Relaxed structures: Fm-3m NbN(100) on Pm-3n V3Ge(100)

9 cells of NbN(100) on 4 of V3Ge(100), with [01-1] along [010]; the film is strained by +1.2% and +1.2% in the plane and −0.2% along its normal. The learned potential PET-MAD placed the film on the substrate, for up to three pairs of terminations. DFT then relaxed up to 6 Å on each side of the interface, with the rest of the substrate held and the rest of the film rigid, and the same atoms of each slab alone.

The interface (20 Ge, 54 N, 54 Nb and 60 V atoms), relaxed in r2SCAN+rVV10:
188
Lattice="9.4596 0 0 0 9.4596 0 0 0 38.4" pbc="T T F"
Ge 2.359 2.366 7.527
Ge 7.089 2.366 7.527
Ge 2.359 7.096 7.527
Ge 7.089 7.096 7.527
V 3.694 -0.001 7.594
V 8.423 -0.001 7.594
V 1.033 4.729 7.595
V 3.694 4.729 7.594
V 5.763 4.729 7.595
V 8.423 4.729 7.594
V 1.033 9.459 7.595
V 5.763 9.459 7.595
V 4.727 2.366 8.564
V 9.457 2.366 8.564
V 4.727 7.096 8.564
V 9.457 7.096 8.564
Ge 4.727 0 9.927
Ge 9.457 0 9.927
V 2.361 1.178 9.859
V 7.09 1.178 9.859
V 2.363 3.553 9.858
V 7.093 3.553 9.858
Ge 4.727 4.73 9.927
Ge 9.457 4.73 9.927
V 2.361 5.908 9.859
V 7.09 5.908 9.859
V 2.363 8.282 9.858
V 7.093 8.282 9.858
V 0 2.365 11.013
V 4.73 2.365 11.013
V 0 7.095 11.013
V 4.73 7.095 11.013
V 1.182 0 12.21
V 3.547 0 12.21
V 5.912 0 12.21
V 8.277 0 12.21
Ge 2.365 2.365 12.21
Ge 7.095 2.365 12.21
V 1.182 4.73 12.21
V 3.547 4.73 12.21
V 5.912 4.73 12.21
V 8.277 4.73 12.21
Ge 2.365 7.095 12.21
Ge 7.095 7.095 12.21
V 4.737 2.333 13.424
V 9.45 2.333 13.426
V 4.738 7.127 13.424
V 9.451 7.127 13.426
V 7.094 1.201 14.527
Ge 0.01 4.729 14.504
Ge 4.718 4.729 14.5
V 7.093 8.261 14.526
Ge 0.005 0.001 14.639
Ge 4.723 0.001 14.641
V 2.365 1.166 14.617
V 2.365 3.533 14.569
V 7.094 3.52 14.564
V 2.364 5.925 14.574
V 7.094 5.941 14.565
V 2.365 8.296 14.615
V 4.753 2.351 15.771
V 9.438 2.352 15.772
V 4.754 7.109 15.768
V 9.434 7.109 15.77
V 1.169 4.732 16.821
V 3.566 4.731 16.816
V 5.907 4.729 16.773
V 8.282 4.727 16.783
Ge 7.091 2.179 16.916
Ge 7.091 7.284 16.916
Ge 2.366 2.425 16.956
Ge 2.365 7.042 16.955
V 1.218 0.007 17.084
V 3.504 0.004 17.082
V 5.761 -0.001 17.864
V 8.423 0.005 17.873
V 4.953 2.846 18.081
V 9.234 2.833 18.078
V 4.952 6.616 18.073
V 9.23 6.625 18.073
N 2.362 0.008 18.933
Nb 7.089 4.725 19.408
Nb 3.74 1.453 19.844
Nb 7.093 1.717 19.775
Nb 0.862 4.732 19.787
Nb 3.834 4.718 19.806
Nb 7.097 7.747 19.776
Nb 0.98 8.011 19.829
Nb 3.747 8.01 19.832
N 5.566 9.456 19.784
N 8.614 9.456 19.806
Nb 0.969 1.448 19.854
N 5.465 3.179 19.921
N 8.72 3.171 19.917
N 5.455 6.275 19.905
N 8.716 6.277 19.92
N 2.356 3.111 20.045
N 2.365 6.338 20.011
N 7.105 4.764 21.842
Nb 2.355 9.437 21.936
Nb 5.649 9.446 21.909
N 0.678 1.561 21.998
N 4.028 1.551 21.989
N 7.097 1.668 21.997
N 0.862 4.691 22.012
N 3.873 4.701 22.032
N 7.088 7.766 21.994
N 0.703 7.902 21.967
N 4.005 7.871 21.986
Nb 8.523 9.446 21.955
Nb 5.549 3.239 22.099
Nb 8.637 3.269 22.083
Nb 5.522 6.187 22.063
Nb 8.719 6.241 22.115
Nb 2.307 6.348 22.116
Nb 2.359 3.008 22.174
N 5.342 0.059 24.12
Nb 6.934 4.692 24.138
N 2.282 9.332 24.101
Nb 7.094 1.353 24.233
Nb 0.963 1.599 24.201
Nb 3.717 1.581 24.203
N 5.507 2.952 24.229
N 8.652 3.135 24.237
Nb 4.174 4.751 24.216
Nb 0.724 4.92 24.2
N 8.446 6.34 24.246
N 5.592 6.466 24.202
Nb 0.782 7.683 24.185
Nb 3.904 7.915 24.22
Nb 7.07 8.12 24.237
N 8.857 9.446 24.151
N 2.362 3.365 24.293
N 2.496 6.204 24.266
N 0.786 1.564 26.36
N 3.939 1.564 26.36
N 7.092 1.564 26.36
Nb 2.362 3.141 26.36
Nb 5.516 3.141 26.36
Nb 8.669 3.141 26.36
N 0.786 4.717 26.36
N 3.939 4.717 26.36
N 7.092 4.717 26.36
Nb 2.362 6.294 26.36
Nb 5.516 6.294 26.36
Nb 8.669 6.294 26.36
N 0.786 7.87 26.36
N 3.939 7.87 26.36
N 7.092 7.87 26.36
Nb 2.362 9.447 26.36
Nb 5.516 9.447 26.36
Nb 8.669 9.447 26.36
N 2.367 3.147 28.518
N 5.52 3.147 28.518
N 8.673 3.147 28.518
N 2.367 6.3 28.518
N 5.52 6.3 28.518
N 8.673 6.3 28.518
N 2.367 9.453 28.518
N 5.52 9.453 28.518
N 8.673 9.453 28.518
Nb 0.789 1.569 28.688
Nb 3.942 1.569 28.688
Nb 7.095 1.569 28.688
Nb 0.789 4.722 28.688
Nb 3.942 4.722 28.688
Nb 7.095 4.722 28.688
Nb 0.789 7.875 28.688
Nb 3.942 7.875 28.688
Nb 7.095 7.875 28.688
Nb 2.367 3.144 30.609
Nb 5.521 3.144 30.609
Nb 8.674 3.144 30.609
Nb 2.367 6.298 30.609
Nb 5.521 6.298 30.609
Nb 8.674 6.298 30.609
Nb 2.367 9.451 30.609
Nb 5.521 9.451 30.609
Nb 8.674 9.451 30.609
N 0.794 1.569 30.878
N 3.947 1.569 30.878
N 7.1 1.569 30.878
N 0.794 4.723 30.878
N 3.947 4.723 30.878
N 7.1 4.723 30.878
N 0.794 7.876 30.878
N 3.947 7.876 30.878
N 7.1 7.876 30.878

The strained slab of Fm-3m NbN(100) alone (54 N and 54 Nb atoms), relaxed in r2SCAN+rVV10:
108
Lattice="9.4596 0 0 0 9.4596 0 0 0 25.6" pbc="T T F"
N 5.341 3.167 7.112
N 8.609 6.179 7.124
N 2.37 6.327 7.103
N 2.232 0.025 7.197
N 2.224 3.132 7.247
N 8.581 3.1 7.248
N 8.533 9.39 7.204
N 5.401 9.414 7.277
N 5.497 6.28 7.387
Nb 0.541 1.496 7.499
Nb 3.84 1.62 7.507
Nb 6.845 1.596 7.504
Nb 6.981 4.541 7.487
Nb 3.792 4.705 7.516
Nb 0.805 4.806 7.47
Nb 7.169 7.718 7.487
Nb 0.729 7.78 7.476
Nb 3.793 7.998 7.504
Nb 2.291 6.172 9.424
Nb 8.525 6.352 9.42
Nb 8.637 0.053 9.469
N 0.878 1.556 9.538
Nb 8.606 2.98 9.516
Nb 5.519 3.14 9.459
Nb 2.322 3.271 9.53
N 7.134 4.642 9.536
N 0.569 4.694 9.508
N 3.889 7.685 9.546
N 0.779 7.86 9.528
N 6.993 8.02 9.527
Nb 2.443 9.425 9.459
Nb 5.267 9.436 9.537
N 6.934 1.454 9.563
N 3.863 1.699 9.576
N 4.02 4.737 9.58
Nb 5.62 6.272 9.624
N 8.707 6.224 11.63
N 2.309 6.421 11.628
Nb 0.527 1.525 11.736
Nb 7.25 1.563 11.735
N 2.282 2.925 11.705
N 5.485 3.135 11.728
N 8.617 3.313 11.698
Nb 0.916 4.691 11.717
Nb 7.007 4.907 11.731
Nb 6.986 7.669 11.719
Nb 0.643 7.836 11.745
Nb 3.84 8.059 11.719
N 8.523 9.288 11.652
N 5.628 9.418 11.707
N 2.133 9.457 11.651
Nb 3.879 1.327 11.758
Nb 3.636 4.692 11.753
N 5.232 6.281 11.76
N 0.747 1.562 13.871
N 3.9 1.562 13.871
N 7.053 1.562 13.871
Nb 2.324 3.138 13.871
Nb 5.477 3.138 13.871
Nb 8.63 3.138 13.871
N 0.747 4.715 13.871
N 3.9 4.715 13.871
N 7.053 4.715 13.871
Nb 2.324 6.291 13.871
Nb 5.477 6.291 13.871
Nb 8.63 6.291 13.871
N 0.747 7.868 13.871
N 3.9 7.868 13.871
N 7.053 7.868 13.871
Nb 2.324 9.445 13.871
Nb 5.477 9.445 13.871
Nb 8.63 9.445 13.871
N 2.328 3.144 16.029
N 5.481 3.144 16.029
N 8.635 3.144 16.029
N 2.328 6.298 16.029
N 5.481 6.298 16.029
N 8.635 6.298 16.029
N 2.328 9.451 16.029
N 5.481 9.451 16.029
N 8.635 9.451 16.029
Nb 0.75 1.566 16.199
Nb 3.904 1.566 16.199
Nb 7.057 1.566 16.199
Nb 0.75 4.719 16.199
Nb 3.904 4.719 16.199
Nb 7.057 4.719 16.199
Nb 0.75 7.872 16.199
Nb 3.904 7.872 16.199
Nb 7.057 7.872 16.199
Nb 2.329 3.142 18.12
Nb 5.482 3.142 18.12
Nb 8.635 3.142 18.12
Nb 2.329 6.295 18.12
Nb 5.482 6.295 18.12
Nb 8.635 6.295 18.12
Nb 2.329 9.448 18.12
Nb 5.482 9.448 18.12
Nb 8.635 9.448 18.12
N 0.755 1.567 18.389
N 3.909 1.567 18.389
N 7.062 1.567 18.389
N 0.755 4.72 18.389
N 3.909 4.72 18.389
N 7.062 4.72 18.389
N 0.755 7.873 18.389
N 3.909 7.873 18.389
N 7.062 7.873 18.389

The interface (20 Ge, 54 N, 54 Nb and 60 V atoms), relaxed in r2SCAN+rVV10:
188
Lattice="9.4596 0 0 0 9.4596 0 0 0 38.4" pbc="T T F"
V 4.724 2.364 7.346
V 9.454 2.364 7.346
V 4.724 7.093 7.346
V 9.454 7.093 7.346
Ge 4.727 -0.001 8.288
Ge 9.457 -0.001 8.288
Ge 4.727 4.729 8.288
Ge 9.457 4.729 8.288
V 2.363 1.23 8.505
V 7.093 1.23 8.505
V 2.363 3.496 8.493
V 7.093 3.496 8.493
V 2.363 5.96 8.505
V 7.093 5.96 8.505
V 2.363 8.226 8.493
V 7.093 8.226 8.493
V 0.002 2.365 9.471
V 4.731 2.365 9.471
V 0.002 7.095 9.471
V 4.731 7.095 9.471
V 1.189 0.002 10.749
V 3.545 0.002 10.75
V 5.918 0.002 10.749
V 8.275 0.002 10.75
V 1.189 4.731 10.749
V 3.545 4.732 10.75
V 5.918 4.731 10.749
V 8.275 4.732 10.75
Ge 2.367 2.367 10.824
Ge 7.097 2.367 10.824
Ge 2.367 7.097 10.824
Ge 7.097 7.097 10.824
V 0.003 2.365 11.948
V 4.733 2.365 11.948
V 0.003 7.095 11.948
V 4.733 7.095 11.948
Ge 0.001 0.003 13.064
Ge 4.731 0.003 13.126
V 2.376 1.174 13.148
V 7.086 1.174 13.148
V 2.38 3.554 13.127
V 7.083 3.554 13.125
Ge 0.001 4.729 13.067
Ge 4.732 4.731 13.108
V 2.377 5.902 13.12
V 7.085 5.904 13.119
V 2.376 8.291 13.144
V 7.088 8.292 13.143
V 0.003 2.359 14.301
V 0.002 7.103 14.299
V 4.73 2.352 14.372
V 4.73 7.11 14.368
V 1.214 -0.001 15.367
V 1.222 4.728 15.356
V 8.242 4.729 15.36
V 8.247 9.458 15.367
V 5.897 0 15.518
Ge 2.387 2.341 15.518
Ge 7.074 2.343 15.516
V 3.568 4.731 15.472
V 5.895 4.735 15.468
Ge 2.385 7.116 15.496
Ge 7.075 7.117 15.494
V 3.564 9.456 15.51
V 0.002 2.366 16.728
V 0.003 7.075 16.724
V 4.728 2.406 16.932
V 4.73 7.06 16.891
Ge 0.007 4.713 17.478
Ge 0.001 9.442 17.46
V 2.264 5.857 17.737
V 7.214 5.856 17.736
V 2.28 3.606 17.77
V 7.187 3.616 17.766
Ge 4.736 4.744 17.758
Ge 4.714 9.456 17.756
V 2.111 8.135 18.048
V 7.34 8.138 18.034
V 2.083 1.293 18.076
V 7.384 1.296 18.072
N 1.773 4.66 19.642
N 7.706 4.72 19.655
Nb 9.431 3.213 19.833
Nb 0.025 6.231 19.789
N 7.752 7.864 19.923
N 1.576 1.476 19.979
N 7.875 1.47 19.969
N 1.706 7.885 19.969
Nb 9.456 9.258 20.031
Nb 3.273 3.001 20.098
Nb 6.221 3.061 20.109
Nb 6.079 6.25 20.059
Nb 3.359 6.269 20.062
Nb 6.125 9.459 20.149
Nb 3.328 0.022 20.152
N 4.766 1.58 20.279
N 4.716 4.599 20.31
N 4.726 7.87 20.272
Nb 1.479 4.654 21.906
Nb 7.905 4.567 22.004
Nb 8.037 7.827 22.047
Nb 1.703 1.529 22.135
Nb 7.88 1.671 22.107
N 0.08 3.047 22.131
N 9.426 6.173 22.096
Nb 1.434 7.814 22.128
N 0.004 0.089 22.196
N 3.015 6.237 22.207
N 6.446 6.235 22.181
N 6.21 3.121 22.296
N 3.101 3.249 22.276
N 3.112 9.27 22.296
N 6.33 9.397 22.276
Nb 4.536 1.548 22.381
Nb 4.721 4.795 22.426
Nb 4.751 7.689 22.371
N 7.933 1.373 24.324
N 1.371 1.521 24.333
N 7.9 4.843 24.26
N 7.804 7.716 24.275
N 1.738 7.839 24.34
Nb 3.121 0.17 24.439
Nb 3.102 2.902 24.434
Nb 6.574 3.11 24.436
Nb 9.268 3.118 24.427
N 1.538 4.68 24.362
Nb 3.265 6.214 24.384
Nb 6.161 6.233 24.374
Nb 0.018 6.41 24.43
Nb 0 9.215 24.404
Nb 6.416 9.293 24.402
N 4.905 1.546 24.478
N 4.736 4.483 24.513
N 4.649 7.955 24.491
Nb 1.573 1.514 26.564
Nb 4.726 1.514 26.564
Nb 7.88 1.514 26.564
N 3.15 3.091 26.564
N 6.303 3.091 26.564
N 9.456 3.091 26.564
Nb 1.573 4.668 26.564
Nb 4.726 4.668 26.564
Nb 7.88 4.668 26.564
N 3.15 6.244 26.564
N 6.303 6.244 26.564
N 9.456 6.244 26.564
Nb 1.573 7.821 26.564
Nb 4.726 7.821 26.564
Nb 7.88 7.821 26.564
N 3.15 9.397 26.564
N 6.303 9.397 26.564
N 9.456 9.397 26.564
N 1.578 1.521 28.721
N 4.731 1.521 28.721
N 7.884 1.521 28.721
N 1.578 4.674 28.721
N 4.731 4.674 28.721
N 7.884 4.674 28.721
N 1.578 7.827 28.721
N 4.731 7.827 28.721
N 7.884 7.827 28.721
Nb 0 3.095 28.892
Nb 3.153 3.095 28.892
Nb 6.307 3.095 28.892
Nb 0 6.249 28.892
Nb 3.153 6.249 28.892
Nb 6.307 6.249 28.892
Nb 0 9.402 28.892
Nb 3.153 9.402 28.892
Nb 6.307 9.402 28.892
Nb 1.578 1.518 30.813
Nb 4.732 1.518 30.813
Nb 7.885 1.518 30.813
Nb 1.578 4.671 30.813
Nb 4.732 4.671 30.813
Nb 7.885 4.671 30.813
Nb 1.578 7.824 30.813
Nb 4.732 7.824 30.813
Nb 7.885 7.824 30.813
N 0.005 3.096 31.082
N 3.158 3.096 31.082
N 6.311 3.096 31.082
N 0.005 6.249 31.082
N 3.158 6.249 31.082
N 6.311 6.249 31.082
N 0.005 9.403 31.082
N 3.158 9.403 31.082
N 6.311 9.403 31.082
